Relaxed structures: BiClTe on TiNBr

In the stack, the two sheets are strained by up to about 3% to share a cell.

The stack (Bi12Br28Cl12N28Te12Ti28), relaxed in r2SCAN+rVV10:
120
Lattice="8.5123 0 0 0.3547 21.8356 0 0 0 26.4841" pbc="T T F"
Br 6.7 0.779 7.008
Br 3.079 2.339 7.008
Br 7.967 3.9 7.007
Br 4.345 5.459 7.007
Br 0.723 7.019 7.007
Br 5.611 8.579 7.008
Br 1.989 10.139 7.008
Br 6.878 11.697 7.008
Br 3.256 13.257 7.008
Br 8.144 14.817 7.007
Br 4.522 16.377 7.007
Br 0.9 17.937 7.007
Br 5.788 19.496 7.008
Br 2.167 21.057 7.008
Ti 2.446 0.78 8.989
Ti 7.335 2.34 8.989
Ti 3.712 3.899 8.989
Ti 0.089 5.459 8.989
Ti 4.978 7.019 8.989
Ti 1.354 8.578 8.988
Ti 6.244 10.138 8.989
Ti 2.623 11.697 8.988
Ti 7.512 13.257 8.988
Ti 3.89 14.817 8.988
Ti 0.266 16.377 8.988
Ti 5.155 17.937 8.989
Ti 1.532 19.497 8.989
Ti 6.421 21.057 8.989
N 4.256 0 9.396
N 0.634 1.561 9.396
N 5.523 3.12 9.396
N 1.899 4.678 9.395
N 6.79 6.239 9.397
N 3.167 7.798 9.392
N 8.055 9.356 9.395
N 4.434 10.919 9.394
N 0.811 12.477 9.39
N 5.7 14.037 9.395
N 2.078 15.599 9.391
N 6.967 17.156 9.394
N 3.344 18.717 9.395
N 8.234 20.277 9.394
N 6.701 0.78 10.085
N 3.079 2.34 10.086
N 7.967 3.899 10.086
N 4.346 5.459 10.086
N 0.722 7.019 10.086
N 5.612 8.578 10.086
N 1.989 10.138 10.085
N 6.878 11.697 10.086
N 3.257 13.258 10.086
N 8.144 14.817 10.084
N 4.522 16.377 10.087
N 0.899 17.937 10.085
N 5.788 19.496 10.086
N 2.166 21.056 10.087
Ti -0.001 0 10.488
Ti 4.89 1.561 10.491
Ti 1.266 3.12 10.49
Ti 6.155 4.679 10.492
Ti 2.535 6.238 10.487
Ti 7.423 7.798 10.491
Ti 3.801 9.358 10.487
Ti 0.178 10.917 10.484
Ti 5.067 12.478 10.49
Ti 1.443 14.038 10.481
Ti 6.333 15.597 10.49
Ti 2.711 17.157 10.487
Ti 7.601 18.716 10.486
Ti 3.978 20.276 10.492
Br 4.257 0 12.483
Br 0.63 1.561 12.479
Br 5.522 3.119 12.479
Br 1.908 4.677 12.475
Br 6.79 6.239 12.483
Br 3.173 7.789 12.466
Br 8.064 9.364 12.475
Br 4.432 10.909 12.476
Br 0.816 12.481 12.455
Br 5.7 14.039 12.482
Br 2.069 15.593 12.46
Br 6.967 17.166 12.471
Br 3.338 18.713 12.48
Br 8.225 20.283 12.468
Te 2.45 1.376 16.078
Te 6.702 1.371 16.074
Te 0.372 5.013 16.082
Te 4.631 5.017 16.074
Te 2.559 8.661 16.092
Te 6.813 8.65 16.085
Te 0.491 12.289 16.105
Te 4.751 12.297 16.088
Te 2.69 15.935 16.099
Te 6.94 15.925 16.089
Te 0.62 19.565 16.089
Te 4.874 19.572 16.079
Bi 0.313 0.173 17.858
Bi 4.57 0.173 17.857
Bi 2.501 3.812 17.857
Bi 6.756 3.812 17.856
Bi 0.43 7.451 17.862
Bi 4.688 7.451 17.86
Bi 2.619 11.09 17.867
Bi 6.872 11.09 17.866
Bi 0.548 14.73 17.869
Bi 4.806 14.729 17.866
Bi 2.738 18.369 17.865
Bi 6.992 18.369 17.861
Cl 0.357 2.601 19.491
Cl 4.613 2.601 19.492
Cl 2.543 6.24 19.492
Cl 6.801 6.239 19.492
Cl 0.476 9.879 19.493
Cl 4.732 9.878 19.494
Cl 2.664 13.52 19.495
Cl 6.922 13.518 19.494
Cl 0.595 17.159 19.493
Cl 4.854 17.16 19.494
Cl 2.782 20.8 19.493
Cl 7.039 20.797 19.492
